Relaxed structures from a DFT study of O3 adsorbed on hydroxylated rutile SnO2(110), with 4.7 terminal OH and 4.7 bridging OH per nm²

They can include metastable forms and reference structures, such as a clean host or a free molecule. Learned potentials proposed many of the starting structures, and made any amorphous part.

A slab (H24O111Sn48), relaxed in r2SCAN+rVV10 with the first 90 atoms held:
183
Lattice="11.7086 0 0 4.0184 10.9974 0 0 0 32" pbc="T T F"
H 0.828 0.143 5.003
H 3.453 1.976 5.006
H 6.062 3.806 5
H 8.692 5.643 5.003
H 11.317 7.475 5.007
H 13.927 9.304 5.001
O 2.922 1.295 5.444
O 5.537 3.125 5.444
O 8.164 4.962 5.444
O 10.786 6.794 5.445
O 13.402 8.622 5.445
O 4.319 10.459 5.444
H 6.565 1.755 5.693
H 9.187 3.588 5.692
H 11.807 5.422 5.694
H 2.718 7.256 5.695
H 5.341 9.089 5.694
H 7.963 10.921 5.693
O 7.095 1.01 6.107
O 9.716 2.843 6.107
O 12.337 4.676 6.109
O 3.249 6.51 6.108
O 5.871 8.343 6.108
O 8.492 10.176 6.108
O 9.669 0.12 7.24
O 12.29 1.953 7.241
O 3.202 3.786 7.242
O 5.824 5.619 7.24
O 8.445 7.452 7.241
O 11.066 9.284 7.242
Sn 2.659 1.777 7.392
Sn 5.279 3.61 7.392
Sn 7.901 5.443 7.391
Sn 10.522 7.275 7.392
Sn 13.143 9.109 7.392
Sn 4.056 10.942 7.392
Sn 8.5 1.793 7.465
Sn 11.122 3.626 7.466
Sn 2.034 5.459 7.466
Sn 4.655 7.292 7.465
Sn 7.277 9.125 7.465
Sn 9.898 10.958 7.466
O 4.719 1.633 7.638
O 7.339 3.466 7.635
O 9.961 5.299 7.638
O 12.582 7.132 7.638
O 3.494 8.965 7.635
O 6.116 10.798 7.637
O 7.262 0.776 8.745
O 9.883 2.609 8.745
O 12.504 4.442 8.746
O 3.417 6.274 8.745
O 6.038 8.107 8.745
O 8.659 9.94 8.746
O 11.658 0.071 9.449
O 2.571 1.904 9.449
O 5.192 3.738 9.449
O 7.813 5.571 9.449
O 10.434 7.403 9.45
O 13.056 9.236 9.45
Sn 1.314 0.911 10.747
O 5.114 1.058 10.712
Sn 3.936 2.744 10.747
O 7.735 2.891 10.712
Sn 6.556 4.577 10.747
O 10.356 4.724 10.713
Sn 9.178 6.41 10.747
O 12.977 6.557 10.713
Sn 11.799 8.243 10.747
O 3.89 8.39 10.713
Sn 14.42 10.076 10.748
O 6.511 10.223 10.714
Sn 7.173 0.904 10.802
Sn 9.794 2.737 10.802
Sn 12.415 4.57 10.802
Sn 3.328 6.403 10.802
Sn 5.949 8.236 10.802
Sn 8.57 10.069 10.803
O 9.226 0.759 10.857
O 11.847 2.592 10.857
O 2.76 4.425 10.857
O 5.381 6.258 10.858
O 8.002 8.091 10.858
O 10.623 9.924 10.857
O 2.657 1.782 12.054
O 5.278 3.615 12.054
O 7.899 5.448 12.054
O 10.52 7.28 12.055
O 13.141 9.114 12.055
O 4.054 10.947 12.054
O 7.123 0.976 12.848
O 9.745 2.809 12.849
O 12.365 4.64 12.848
O 3.278 6.475 12.848
O 5.898 8.307 12.848
O 8.521 10.141 12.848
O 9.642 0.165 14.044
O 12.262 1.997 14.046
O 3.177 3.831 14.046
O 5.797 5.663 14.044
O 8.417 7.496 14.044
O 11.039 9.33 14.045
Sn 11.694 0.019 14.101
Sn 2.607 1.853 14.099
Sn 5.229 3.686 14.101
Sn 7.85 5.518 14.101
Sn 10.47 7.351 14.099
Sn 13.092 9.184 14.101
Sn 5.846 0.014 14.155
O 4.667 1.699 14.189
Sn 8.467 1.846 14.155
O 7.288 3.531 14.192
Sn 11.086 3.679 14.158
O 9.908 5.364 14.188
Sn 13.709 5.512 14.153
O 12.53 7.198 14.191
Sn 4.621 7.344 14.155
O 3.443 9.03 14.189
Sn 7.241 9.177 14.152
O 6.063 10.863 14.191
O 8.607 10.014 15.448
O 7.211 0.855 15.455
O 9.828 2.682 15.457
O 12.457 4.515 15.45
O 3.366 6.349 15.452
O 5.986 8.184 15.453
O 11.606 0.143 16.158
O 2.52 1.978 16.155
O 5.147 3.811 16.159
O 7.76 5.641 16.157
O 10.381 7.478 16.153
O 13.006 9.314 16.157
O 10.306 4.788 17.241
O 5.06 1.119 17.255
O 7.687 2.95 17.299
O 12.929 6.619 17.261
O 3.839 8.452 17.269
O 6.463 10.285 17.271
Sn 1.282 0.96 17.434
Sn 3.903 2.793 17.433
Sn 6.525 4.627 17.444
Sn 9.146 6.458 17.434
Sn 11.766 8.289 17.431
Sn 14.387 10.125 17.442
Sn 7.123 0.972 17.513
Sn 9.748 2.812 17.518
Sn 12.364 4.643 17.506
Sn 3.278 6.475 17.51
Sn 5.9 8.307 17.511
Sn 8.522 10.139 17.502
O 10.597 9.961 17.648
O 9.2 0.804 17.672
O 11.825 2.632 17.653
O 2.734 4.466 17.662
O 5.355 6.299 17.664
O 7.977 8.133 17.66
O 2.687 1.744 18.794
O 5.305 3.575 18.798
O 7.931 5.414 18.796
O 10.553 7.24 18.79
O 13.166 9.071 18.792
O 4.089 10.908 18.795
H 3.217 1.002 19.208
H 5.827 2.828 19.215
H 8.469 4.673 19.213
H 11.086 6.49 19.198
H 13.696 8.329 19.211
H 4.618 10.161 19.209
O 6.795 1.387 19.467
O 9.549 3.372 19.452
O 12.084 5.119 19.452
O 3.016 6.954 19.459
O 5.64 8.788 19.46
O 8.285 10.629 19.456
H 6.166 0.735 19.816
H 11.5 4.456 19.853
H 2.494 6.27 19.902
H 5.108 8.108 19.898
H 7.776 9.945 19.913
H 9.177 2.677 20.014
O 9.554 0.46 20.762
O 8.732 0.636 21.7
O 8.233 1.785 21.825

A slab (H24O111Sn48), relaxed in r2SCAN+rVV10 with the first 90 atoms held:
183
Lattice="11.7086 0 0 4.0184 10.9974 0 0 0 32" pbc="T T F"
H 0.828 0.143 5.003
H 3.453 1.976 5.006
H 6.062 3.806 5
H 8.692 5.643 5.003
H 11.317 7.475 5.007
H 13.927 9.304 5.001
O 2.922 1.295 5.444
O 5.537 3.125 5.444
O 8.164 4.962 5.444
O 10.786 6.794 5.445
O 13.402 8.622 5.445
O 4.319 10.459 5.444
H 6.565 1.755 5.693
H 9.187 3.588 5.692
H 11.807 5.422 5.694
H 2.718 7.256 5.695
H 5.341 9.089 5.694
H 7.963 10.921 5.693
O 7.095 1.01 6.107
O 9.716 2.843 6.107
O 12.337 4.676 6.109
O 3.249 6.51 6.108
O 5.871 8.343 6.108
O 8.492 10.176 6.108
O 9.669 0.12 7.24
O 12.29 1.953 7.241
O 3.202 3.786 7.242
O 5.824 5.619 7.24
O 8.445 7.452 7.241
O 11.066 9.284 7.242
Sn 2.659 1.777 7.392
Sn 5.279 3.61 7.392
Sn 7.901 5.443 7.391
Sn 10.522 7.275 7.392
Sn 13.143 9.109 7.392
Sn 4.056 10.942 7.392
Sn 8.5 1.793 7.465
Sn 11.122 3.626 7.466
Sn 2.034 5.459 7.466
Sn 4.655 7.292 7.465
Sn 7.277 9.125 7.465
Sn 9.898 10.958 7.466
O 4.719 1.633 7.638
O 7.339 3.466 7.635
O 9.961 5.299 7.638
O 12.582 7.132 7.638
O 3.494 8.965 7.635
O 6.116 10.798 7.637
O 7.262 0.776 8.745
O 9.883 2.609 8.745
O 12.504 4.442 8.746
O 3.417 6.274 8.745
O 6.038 8.107 8.745
O 8.659 9.94 8.746
O 11.658 0.071 9.449
O 2.571 1.904 9.449
O 5.192 3.738 9.449
O 7.813 5.571 9.449
O 10.434 7.403 9.45
O 13.056 9.236 9.45
Sn 1.314 0.911 10.747
O 5.114 1.058 10.712
Sn 3.936 2.744 10.747
O 7.735 2.891 10.712
Sn 6.556 4.577 10.747
O 10.356 4.724 10.713
Sn 9.178 6.41 10.747
O 12.977 6.557 10.713
Sn 11.799 8.243 10.747
O 3.89 8.39 10.713
Sn 14.42 10.076 10.748
O 6.511 10.223 10.714
Sn 7.173 0.904 10.802
Sn 9.794 2.737 10.802
Sn 12.415 4.57 10.802
Sn 3.328 6.403 10.802
Sn 5.949 8.236 10.802
Sn 8.57 10.069 10.803
O 9.226 0.759 10.857
O 11.847 2.592 10.857
O 2.76 4.425 10.857
O 5.381 6.258 10.858
O 8.002 8.091 10.858
O 10.623 9.924 10.857
O 2.657 1.782 12.054
O 5.278 3.615 12.054
O 7.899 5.448 12.054
O 10.52 7.28 12.055
O 13.141 9.114 12.055
O 4.054 10.947 12.054
O 7.123 0.976 12.848
O 9.744 2.809 12.848
O 12.366 4.642 12.848
O 3.278 6.475 12.848
O 5.899 8.308 12.848
O 8.52 10.141 12.848
O 9.642 0.165 14.043
O 12.263 1.997 14.046
O 3.176 3.831 14.044
O 5.797 5.663 14.044
O 8.417 7.496 14.044
O 11.039 9.33 14.046
Sn 11.694 0.019 14.101
Sn 2.608 1.853 14.098
Sn 5.229 3.686 14.101
Sn 7.849 5.518 14.1
Sn 10.47 7.351 14.099
Sn 13.092 9.185 14.102
Sn 5.845 0.014 14.156
O 4.667 1.699 14.189
Sn 8.466 1.846 14.154
O 7.288 3.532 14.191
Sn 11.087 3.679 14.154
O 9.908 5.365 14.189
Sn 13.709 5.512 14.155
O 12.53 7.198 14.192
Sn 4.621 7.344 14.154
O 3.443 9.03 14.189
Sn 7.242 9.178 14.154
O 6.063 10.864 14.191
O 7.21 0.854 15.454
O 9.831 2.684 15.451
O 12.454 4.515 15.451
O 3.366 6.35 15.453
O 5.986 8.183 15.452
O 8.608 10.014 15.451
O 11.605 0.141 16.159
O 2.523 1.98 16.154
O 5.144 3.811 16.158
O 7.76 5.644 16.158
O 10.38 7.477 16.154
O 13.006 9.313 16.157
O 5.062 1.119 17.262
O 7.688 2.954 17.279
O 10.305 4.787 17.255
O 12.927 6.616 17.263
O 3.838 8.453 17.271
O 6.463 10.284 17.264
Sn 1.285 0.961 17.427
Sn 3.904 2.793 17.437
Sn 6.524 4.626 17.44
Sn 9.145 6.458 17.436
Sn 11.765 8.289 17.431
Sn 14.384 10.126 17.448
Sn 7.123 0.975 17.513
Sn 9.746 2.811 17.509
Sn 12.366 4.641 17.507
Sn 3.277 6.476 17.512
Sn 5.899 8.308 17.509
Sn 8.522 10.139 17.507
O 9.202 0.805 17.661
O 11.824 2.631 17.654
O 2.735 4.466 17.663
O 5.356 6.3 17.663
O 7.975 8.132 17.664
O 10.597 9.963 17.657
O 2.687 1.742 18.792
O 5.31 3.573 18.797
O 7.93 5.41 18.797
O 10.551 7.239 18.792
O 13.162 9.066 18.788
O 4.1 10.906 18.795
H 3.217 0.996 19.204
H 5.839 2.824 19.207
H 8.461 4.668 19.214
H 11.082 6.491 19.201
H 13.695 8.336 19.221
H 4.633 10.148 19.195
O 6.842 1.443 19.46
O 9.529 3.321 19.457
O 12.092 5.115 19.455
O 3.024 6.953 19.461
O 5.632 8.801 19.457
O 8.264 10.622 19.457
H 6.295 0.764 19.881
H 11.527 4.445 19.868
H 2.506 6.268 19.907
H 5.086 8.133 19.897
H 7.739 9.941 19.9
H 9.094 2.618 19.958
O 9.636 0.488 20.661
O 14.961 9.899 21.314
O 10.462 0.051 21.505

A slab (H24O111Sn48), relaxed in r2SCAN+rVV10 with the first 90 atoms held:
183
Lattice="11.7086 0 0 4.0184 10.9974 0 0 0 32" pbc="T T F"
H 0.828 0.143 5.003
H 3.453 1.976 5.006
H 6.062 3.806 5
H 8.692 5.643 5.003
H 11.317 7.475 5.007
H 13.927 9.304 5.001
O 2.922 1.295 5.444
O 5.537 3.125 5.444
O 8.164 4.962 5.444
O 10.786 6.794 5.445
O 13.402 8.622 5.445
O 4.319 10.459 5.444
H 6.565 1.755 5.693
H 9.187 3.588 5.692
H 11.807 5.422 5.694
H 2.718 7.256 5.695
H 5.341 9.089 5.694
H 7.963 10.921 5.693
O 7.095 1.01 6.107
O 9.716 2.843 6.107
O 12.337 4.676 6.109
O 3.249 6.51 6.108
O 5.871 8.343 6.108
O 8.492 10.176 6.108
O 9.669 0.12 7.24
O 12.29 1.953 7.241
O 3.202 3.786 7.242
O 5.824 5.619 7.24
O 8.445 7.452 7.241
O 11.066 9.284 7.242
Sn 2.659 1.777 7.392
Sn 5.279 3.61 7.392
Sn 7.901 5.443 7.391
Sn 10.522 7.275 7.392
Sn 13.143 9.109 7.392
Sn 4.056 10.942 7.392
Sn 8.5 1.793 7.465
Sn 11.122 3.626 7.466
Sn 2.034 5.459 7.466
Sn 4.655 7.292 7.465
Sn 7.277 9.125 7.465
Sn 9.898 10.958 7.466
O 4.719 1.633 7.638
O 7.339 3.466 7.635
O 9.961 5.299 7.638
O 12.582 7.132 7.638
O 3.494 8.965 7.635
O 6.116 10.798 7.637
O 7.262 0.776 8.745
O 9.883 2.609 8.745
O 12.504 4.442 8.746
O 3.417 6.274 8.745
O 6.038 8.107 8.745
O 8.659 9.94 8.746
O 11.658 0.071 9.449
O 2.571 1.904 9.449
O 5.192 3.738 9.449
O 7.813 5.571 9.449
O 10.434 7.403 9.45
O 13.056 9.236 9.45
Sn 1.314 0.911 10.747
O 5.114 1.058 10.712
Sn 3.936 2.744 10.747
O 7.735 2.891 10.712
Sn 6.556 4.577 10.747
O 10.356 4.724 10.713
Sn 9.178 6.41 10.747
O 12.977 6.557 10.713
Sn 11.799 8.243 10.747
O 3.89 8.39 10.713
Sn 14.42 10.076 10.748
O 6.511 10.223 10.714
Sn 7.173 0.904 10.802
Sn 9.794 2.737 10.802
Sn 12.415 4.57 10.802
Sn 3.328 6.403 10.802
Sn 5.949 8.236 10.802
Sn 8.57 10.069 10.803
O 9.226 0.759 10.857
O 11.847 2.592 10.857
O 2.76 4.425 10.857
O 5.381 6.258 10.858
O 8.002 8.091 10.858
O 10.623 9.924 10.857
O 2.657 1.782 12.054
O 5.278 3.615 12.054
O 7.899 5.448 12.054
O 10.52 7.28 12.055
O 13.141 9.114 12.055
O 4.054 10.947 12.054
O 7.123 0.977 12.848
O 9.743 2.809 12.848
O 12.365 4.642 12.847
O 3.278 6.475 12.848
O 5.899 8.308 12.849
O 8.52 10.141 12.849
O 9.642 0.166 14.045
O 12.262 1.997 14.044
O 3.176 3.832 14.046
O 5.796 5.664 14.043
O 8.417 7.497 14.045
O 11.04 9.33 14.045
Sn 11.694 0.02 14.102
Sn 2.607 1.853 14.099
Sn 5.229 3.686 14.1
Sn 7.849 5.519 14.099
Sn 10.471 7.352 14.099
Sn 13.092 9.185 14.101
Sn 5.845 0.014 14.155
O 4.666 1.7 14.191
Sn 8.466 1.846 14.157
O 7.287 3.532 14.189
Sn 11.086 3.679 14.153
O 9.908 5.365 14.191
Sn 13.708 5.513 14.154
O 12.53 7.198 14.188
Sn 4.621 7.345 14.154
O 3.443 9.031 14.192
Sn 7.241 9.178 14.157
O 6.063 10.864 14.19
O 12.453 4.513 15.448
O 7.21 0.852 15.454
O 9.831 2.685 15.454
O 3.366 6.353 15.453
O 5.984 8.182 15.455
O 8.607 10.018 15.452
O 11.605 0.145 16.161
O 2.518 1.978 16.155
O 5.143 3.814 16.158
O 7.76 5.645 16.154
O 10.384 7.48 16.153
O 13.008 9.312 16.157
O 12.919 6.618 17.246
O 5.063 1.123 17.265
O 7.683 2.955 17.267
O 10.309 4.787 17.267
O 3.843 8.453 17.288
O 6.458 10.285 17.259
Sn 1.282 0.96 17.438
Sn 3.901 2.793 17.431
Sn 6.525 4.63 17.438
Sn 9.148 6.46 17.43
Sn 11.765 8.294 17.433
Sn 14.386 10.125 17.442
Sn 7.122 0.979 17.512
Sn 9.743 2.811 17.514
Sn 12.366 4.641 17.502
Sn 3.272 6.478 17.51
Sn 5.903 8.307 17.514
Sn 8.519 10.142 17.51
O 7.981 8.132 17.647
O 9.2 0.801 17.665
O 11.822 2.634 17.665
O 2.734 4.465 17.652
O 5.35 6.3 17.673
O 10.597 9.968 17.661
O 2.689 1.744 18.793
O 5.304 3.583 18.795
O 7.936 5.415 18.786
O 10.55 7.246 18.791
O 13.17 9.071 18.795
O 4.085 10.907 18.801
H 3.221 0.998 19.205
H 5.833 2.842 19.221
H 8.46 4.672 19.211
H 11.08 6.504 19.206
H 13.697 8.318 19.204
H 4.607 10.168 19.226
O 6.861 1.467 19.459
O 9.482 3.296 19.46
O 12.13 5.137 19.453
O 2.942 6.908 19.458
O 5.698 8.802 19.463
O 8.247 10.618 19.456
H 2.312 6.26 19.813
H 6.34 0.786 19.909
H 8.945 2.622 19.9
H 11.626 4.454 19.917
H 7.686 9.946 19.872
H 5.341 8.063 19.976
O 5.699 5.887 20.798
O 4.655 5.34 21.254
O 4.719 4.124 21.553

A slab (H24O111Sn48), relaxed in r2SCAN+rVV10 with the first 90 atoms held:
183
Lattice="11.7086 0 0 4.0184 10.9974 0 0 0 32" pbc="T T F"
H 0.828 0.143 5.003
H 3.453 1.976 5.006
H 6.062 3.806 5
H 8.692 5.643 5.003
H 11.317 7.475 5.007
H 13.927 9.304 5.001
O 2.922 1.295 5.444
O 5.537 3.125 5.444
O 8.164 4.962 5.444
O 10.786 6.794 5.445
O 13.402 8.622 5.445
O 4.319 10.459 5.444
H 6.565 1.755 5.693
H 9.187 3.588 5.692
H 11.807 5.422 5.694
H 2.718 7.256 5.695
H 5.341 9.089 5.694
H 7.963 10.921 5.693
O 7.095 1.01 6.107
O 9.716 2.843 6.107
O 12.337 4.676 6.109
O 3.249 6.51 6.108
O 5.871 8.343 6.108
O 8.492 10.176 6.108
O 9.669 0.12 7.24
O 12.29 1.953 7.241
O 3.202 3.786 7.242
O 5.824 5.619 7.24
O 8.445 7.452 7.241
O 11.066 9.284 7.242
Sn 2.659 1.777 7.392
Sn 5.279 3.61 7.392
Sn 7.901 5.443 7.391
Sn 10.522 7.275 7.392
Sn 13.143 9.109 7.392
Sn 4.056 10.942 7.392
Sn 8.5 1.793 7.465
Sn 11.122 3.626 7.466
Sn 2.034 5.459 7.466
Sn 4.655 7.292 7.465
Sn 7.277 9.125 7.465
Sn 9.898 10.958 7.466
O 4.719 1.633 7.638
O 7.339 3.466 7.635
O 9.961 5.299 7.638
O 12.582 7.132 7.638
O 3.494 8.965 7.635
O 6.116 10.798 7.637
O 7.262 0.776 8.745
O 9.883 2.609 8.745
O 12.504 4.442 8.746
O 3.417 6.274 8.745
O 6.038 8.107 8.745
O 8.659 9.94 8.746
O 11.658 0.071 9.449
O 2.571 1.904 9.449
O 5.192 3.738 9.449
O 7.813 5.571 9.449
O 10.434 7.403 9.45
O 13.056 9.236 9.45
Sn 1.314 0.911 10.747
O 5.114 1.058 10.712
Sn 3.936 2.744 10.747
O 7.735 2.891 10.712
Sn 6.556 4.577 10.747
O 10.356 4.724 10.713
Sn 9.178 6.41 10.747
O 12.977 6.557 10.713
Sn 11.799 8.243 10.747
O 3.89 8.39 10.713
Sn 14.42 10.076 10.748
O 6.511 10.223 10.714
Sn 7.173 0.904 10.802
Sn 9.794 2.737 10.802
Sn 12.415 4.57 10.802
Sn 3.328 6.403 10.802
Sn 5.949 8.236 10.802
Sn 8.57 10.069 10.803
O 9.226 0.759 10.857
O 11.847 2.592 10.857
O 2.76 4.425 10.857
O 5.381 6.258 10.858
O 8.002 8.091 10.858
O 10.623 9.924 10.857
O 2.657 1.782 12.054
O 5.278 3.615 12.054
O 7.899 5.448 12.054
O 10.52 7.28 12.055
O 13.141 9.114 12.055
O 4.054 10.947 12.054
O 7.123 0.976 12.849
O 9.743 2.808 12.848
O 12.366 4.642 12.848
O 3.277 6.475 12.848
O 5.899 8.308 12.847
O 8.521 10.141 12.849
O 9.641 0.165 14.046
O 12.264 1.998 14.045
O 3.175 3.831 14.043
O 5.795 5.663 14.044
O 8.418 7.498 14.045
O 11.039 9.329 14.044
Sn 11.694 0.02 14.099
Sn 2.608 1.853 14.101
Sn 5.228 3.685 14.101
Sn 7.849 5.519 14.098
Sn 10.471 7.351 14.1
Sn 13.092 9.184 14.101
Sn 5.846 0.013 14.155
O 4.667 1.698 14.192
Sn 8.465 1.846 14.158
O 7.287 3.532 14.188
Sn 11.087 3.679 14.153
O 9.909 5.365 14.191
Sn 13.708 5.512 14.155
O 12.53 7.197 14.19
Sn 4.62 7.344 14.152
O 3.442 9.031 14.191
Sn 7.242 9.179 14.155
O 6.064 10.864 14.189
O 9.835 2.682 15.45
O 5.985 8.182 15.448
O 7.207 0.85 15.456
O 12.453 4.516 15.452
O 3.365 6.351 15.453
O 8.608 10.02 15.454
O 11.607 0.146 16.155
O 2.525 1.978 16.159
O 5.138 3.809 16.157
O 7.76 5.646 16.152
O 10.384 7.481 16.157
O 13.002 9.308 16.158
O 7.684 2.956 17.24
O 5.066 1.118 17.299
O 10.307 4.786 17.261
O 12.926 6.62 17.268
O 3.841 8.453 17.271
O 6.457 10.284 17.254
Sn 1.281 0.961 17.433
Sn 3.904 2.794 17.444
Sn 6.524 4.625 17.433
Sn 9.145 6.457 17.43
Sn 11.765 8.293 17.441
Sn 14.387 10.125 17.434
Sn 7.126 0.98 17.517
Sn 9.743 2.81 17.506
Sn 12.365 4.642 17.509
Sn 3.278 6.475 17.511
Sn 5.9 8.307 17.502
Sn 8.52 10.137 17.512
O 7.975 8.128 17.648
O 9.203 0.8 17.652
O 11.821 2.634 17.662
O 2.733 4.467 17.663
O 5.355 6.301 17.66
O 10.596 9.969 17.672
O 2.684 1.742 18.798
O 5.309 3.582 18.796
O 7.931 5.407 18.79
O 10.545 7.239 18.792
O 13.175 9.075 18.794
O 4.084 10.91 18.793
H 3.207 0.994 19.213
H 5.847 2.842 19.214
H 8.464 4.657 19.197
H 11.075 6.497 19.211
H 13.704 8.329 19.208
H 4.614 10.167 19.207
O 6.929 1.54 19.452
O 9.462 3.285 19.452
O 12.105 5.124 19.459
O 3.018 6.955 19.46
O 5.664 8.798 19.455
O 8.188 10.555 19.465
H 7.558 9.904 19.815
H 8.877 2.623 19.851
H 11.586 4.44 19.904
H 2.483 6.276 19.896
H 5.156 8.114 19.913
H 6.562 0.843 20.014
O 10.911 9.637 20.769
O 10.097 9.814 21.714
O 9.606 10.966 21.847
